Relaxed crystal structures

MnSbSe4 (C2/m), relaxed in r2SCAN+rVV10:
{"group": "C2/m", "cell": {"a": 12.089, "b": 3.7, "c": 6.517, "beta": 99.99}, "sites": [["Mn", "2a", 0, 0, 0], ["Sb", "2d", 0, 0.5, 0.5], ["Se", "4i", 0.129, 0, 0.3413], ["Se", "4i", 0.3804, 0, 0.1043]]}

YCl (R-3m), relaxed in r2SCAN:
{"group": "R-3m", "cell": {"a": 3.749, "c": 28.404}, "sites": [["Y", "6c", 0, 0, 0.2157], ["Cl", "6c", 0, 0, 0.3907]]}

Gd2GeBr2 (P-3m1), relaxed in r2SCAN+rVV10:
{"group": "P-3m1", "cell": {"a": 4.165, "c": 9.822}, "sites": [["Gd", "2d", "1/3", "2/3", 0.1644], ["Ge", "1a", 0, 0, 0], ["Br", "2d", "1/3", "2/3", 0.6574]]}
